Relaxed crystal structures

Ti2GaSi (P4/mmm), relaxed in r2SCAN:
{"group": "P4/mmm", "cell": {"a": 2.772, "c": 7.739}, "sites": [["Ti", "2g", 0, 0, 0.2651], ["Ga", "1c", 0.5, 0.5, 0], ["Si", "1d", 0.5, 0.5, 0.5]]}

Ti2GaSi (Amm2), relaxed in r2SCAN:
{"group": "Amm2", "cell": {"a": 3.65, "b": 3.593, "c": 9.487}, "sites": [["Ti", "2a", 0, 0, 0.14], ["Si", "2a", 0, 0, 0.4128], ["Ti", "2b", 0.5, 0, 0.8573], ["Ga", "2b", 0.5, 0, 0.5845]]}

Ti2GaSi (Pmc21), relaxed in r2SCAN:
{"group": "Pmc2_1", "cell": {"a": 3.652, "b": 5.084, "c": 6.698}, "sites": [["Ti", "2a", 0, 0.8645, 0.179], ["Si", "2a", 0, 0.3894, 0.0454], ["Ti", "2b", 0.5, 0.6113, 0.8232], ["Ga", "2b", 0.5, 0.0918, 0.9584]]}

Ti2GaSi (Pmma), relaxed in r2SCAN:
{"group": "Pmma", "cell": {"a": 3.661, "b": 3.531, "c": 9.569}, "sites": [["Ti", "2e", 0.25, 0, 0.1401], ["Si", "2f", 0.25, 0.5, 0.9185], ["Ti", "2f", 0.25, 0.5, 0.6525], ["Ga", "2e", 0.25, 0, 0.4151]]}

Ti2GaSi (P4/mbm), relaxed in r2SCAN:
{"group": "P4/mbm", "cell": {"a": 6.633, "c": 11.207}, "sites": [["Ti", "4g", 0.1712, 0.6712, 0], ["Ti", "4e", 0, 0, 0.1478], ["Si", "8k", 0.3719, 0.8719, 0.1535], ["Ti", "8k", 0.1669, 0.6669, 0.305], ["Ga", "4e", 0, 0, 0.3834], ["Ga", "4h", 0.361, 0.861, 0.5]]}

Ti2GaSi (P21), relaxed in r2SCAN:
{"group": "P2_1", "cell": {"a": 6.582, "b": 6.63, "c": 14.316, "beta": 98.03}, "sites": [["Ti", "2a", 0.7796, 0.1761, 0.0883], ["Ti", "2a", 0.2612, 0.3325, 0.0893], ["Ti", "2a", 0.4323, 0.829, 0.1163], ["Ti", "2a", 0.9418, 0.6816, 0.1133], ["Ti", "2a", 0.144, 0.0037, 0.2229], ["Ti", "2a", 0.6446, 0.5088, 0.2255], ["Si", "2a", 0.0098, 0.3693, 0.2204], ["Si", "2a", 0.5127, 0.1444, 0.2185], ["Si", "2a", 0.7712, 0.8867, 0.2273], ["Si", "2a", 0.2711, 0.6224, 0.2293], ["Si", "2a", 0.084, 0.9715, 0.0335], ["Ga", "2a", 0.5758, 0.5376, 0.0339], ["Ti", "2a", 0.8424, 0.1858, 0.3462], ["Ti", "2a", 0.3434, 0.324, 0.3462], ["Ti", "2a", 0.5064, 0.8522, 0.3435], ["Ti", "2a", 0.0053, 0.6606, 0.3448], ["Ga", "2a", 0.1833, -0.0064, 0.4102], ["Ga", "2a", 0.6829, 0.5182, 0.4119], ["Ga", "2a", 0.1175, 0.3634, 0.5013], ["Ga", "2a", 0.6199, 0.1495, 0.5017]]}

Ti2GaSi (P21/c), relaxed in r2SCAN:
{"group": "P2_1/a", "cell": {"a": 6.643, "b": 6.631, "c": 11.194, "beta": 91.39}, "sites": [["Ti", "4e", 0.1711, 0.6712, 0.0006], ["Ti", "4e", 0.006, -0.0002, 0.1481], ["Si", "4e", 0.3781, 0.8729, 0.1546], ["Si", "4e", 0.634, 0.1292, 0.1528], ["Ti", "4e", 0.1808, 0.662, 0.3051], ["Ti", "4e", 0.8464, 0.3286, 0.3057], ["Ga", "4e", 0.0225, 0.9946, 0.3847], ["Ga", "4e", 0.3635, 0.8596, 0.4996]]}

Ti2GaSi (P4/mbm), no spin, relaxed in r2SCAN:
{"group": "P4/mbm", "cell": {"a": 6.803, "c": 10.741}, "sites": [["Ti", "4g", 0.1758, 0.6758, 0], ["Ti", "4e", 0, 0, 0.1546], ["Ga", "8k", 0.3719, 0.8719, 0.1627], ["Ti", "8k", 0.1721, 0.6721, 0.3306], ["Si", "4e", 0, 0, 0.3924], ["Si", "4h", 0.376, 0.876, 0.5]]}

Ti2GaSi (I41md), relaxed in r2SCAN:
{"group": "I4_1md", "cell": {"a": 3.62, "c": 18.999}, "sites": [["Si", "4a", 0, 0, 0.168], ["Ga", "4a", 0, 0, 0.8318], ["Ti", "4a", 0, 0, 0.3043], ["Ti", "4a", 0, 0, 0.6954]]}

Ti2GaSi (P4/mbm), relaxed in r2SCAN:
{"group": "P4/mbm", "cell": {"a": 6.628, "c": 22.457}, "sites": [["Ti", "2a", 0, 0, 0], ["Si", "4g", 0.3711, 0.8711, 0], ["Ti", "8k", 0.1671, 0.6671, 0.0761], ["Ga", "4e", 0, 0, 0.1169], ["Ga", "8k", 0.3611, 0.8611, 0.1738], ["Ga", "4e", 0, 0, 0.2327], ["Ti", "8k", 0.1669, 0.6669, 0.2714], ["Si", "8k", 0.3719, 0.8719, 0.3471], ["Ti", "4e", 0, 0, 0.3504], ["Ti", "8k", 0.1715, 0.6715, 0.4238], ["Si", "4h", 0.373, 0.873, 0.5], ["Ti", "2b", 0, 0, 0.5]]}
